Relaxed structures: R-3m CsICl2(01-12) on P63mc ZnO(10-10)

1 cell of CsICl2(01-12) on 2 of ZnO(10-10), with [01-1-1] along [0001]; the film is strained by +3.6% and −4.4% in the plane and +1.3% along its normal. The learned potential PET-MAD placed the film on the substrate, for up to three pairs of terminations. DFT then relaxed up to 6 Å on each side of the interface, with the rest of the substrate held and the rest of the film rigid, and the same atoms of each slab alone.

The interface (10 Cl, 5 Cs, 5 I, 32 O and 32 Zn atoms), relaxed in r2SCAN+rVV10:
84
Lattice="0 5.2019 0 -6.4641 0 0 0 0 56" pbc="T T F"
O -4.851 3.217 6.89
O -1.619 3.217 6.89
Zn -4.855 5.027 7.214
Zn -1.623 5.027 7.214
Zn -3.235 2.608 7.692
Zn -0.003 2.608 7.692
O -3.239 0.644 7.819
O -0.007 0.644 7.819
O -3.233 3.235 9.648
O -0.001 3.235 9.648
Zn -3.233 5.194 9.721
Zn -0.002 5.194 9.721
O -4.849 0.644 10.598
O -1.617 0.644 10.598
Zn -4.849 2.624 10.566
Zn -1.617 2.624 10.566
Zn -4.848 0.002 12.452
Zn -1.616 0.002 12.452
O -4.848 3.228 12.452
O -1.616 3.228 12.452
O -3.232 0.627 13.385
O 0 0.627 13.385
Zn -3.232 2.603 13.385
Zn 0 2.603 13.385
Zn -3.232 0.002 15.251
Zn 0 0.002 15.251
O -3.232 3.228 15.251
O 0 3.228 15.251
O -4.848 0.627 16.184
O -1.616 0.627 16.184
Zn -4.848 2.603 16.184
Zn -1.616 2.603 16.184
Zn -4.848 0.002 18.05
Zn -1.616 0.002 18.05
O -4.848 3.228 18.05
O -1.616 3.228 18.05
O -3.232 0.627 18.983
O 0 0.627 18.983
Zn -3.232 2.603 18.983
Zn 0 2.603 18.983
Zn -3.232 0.002 20.849
Zn 0 0.002 20.849
O -3.232 3.228 20.849
O 0 3.228 20.849
O -4.848 0.627 21.782
O -1.616 0.627 21.782
Zn -4.848 2.603 21.782
Zn -1.616 2.603 21.782
O -1.615 3.242 23.634
O -4.847 3.259 23.632
Zn -4.847 0.037 23.675
Zn -1.615 0.016 23.656
Zn -6.453 2.606 24.522
Zn -3.241 2.606 24.521
O -3.218 0.643 24.589
O -0.013 0.643 24.59
O -3.21 3.264 26.402
O -0.018 3.264 26.404
Zn -3.225 0.032 26.525
Zn -0.003 0.033 26.525
Zn -1.615 2.409 26.99
Zn -4.846 2.564 27.222
O -4.846 0.698 27.273
O -1.614 0.612 27.471
Cl -4.839 3.799 29.255
Cs -1.605 4.793 30.525
I -4.834 1.853 30.936
Cl -4.832 5.169 32.614
Cl -1.597 1.953 33.142
I -1.605 0.091 34.916
Cs -4.837 2.693 34.914
Cl -1.621 3.442 36.657
Cl -4.822 0.155 37.27
Cs -1.605 0.905 39.017
I -4.837 3.505 39.018
Cl -4.853 1.653 40.76
Cl -1.59 3.569 41.373
I -1.605 1.716 43.121
Cs -4.837 4.318 43.12
Cl -1.613 5.075 44.888
Cl -4.843 1.756 45.501
Cs -1.609 2.522 47.19
I -4.842 5.11 47.325
Cl -4.844 3.293 49.063

The strained slab of R-3m CsICl2(01-12) alone (10 Cl, 5 Cs and 5 I atoms), relaxed in r2SCAN+rVV10:
20
Lattice="0 5.2019 0 -6.4641 0 0 0 0 33.6" pbc="T T F"
Cl -4.812 3.793 6.796
I -4.824 1.977 8.512
Cs -1.594 4.581 8.655
Cl -4.832 0.108 10.339
Cl -1.593 2.018 10.946
I -1.601 0.159 12.703
Cs -4.833 2.761 12.702
Cl -1.618 3.51 14.444
Cl -4.819 0.224 15.058
Cs -1.601 0.973 16.804
I -4.834 3.573 16.806
Cl -4.85 1.722 18.547
Cl -1.587 3.637 19.16
I -1.601 1.785 20.909
Cs -4.833 4.386 20.907
Cl -1.61 5.144 22.675
Cl -4.84 1.824 23.289
Cs -1.606 2.591 24.978
I -4.839 5.178 25.112
Cl -4.84 3.361 26.851
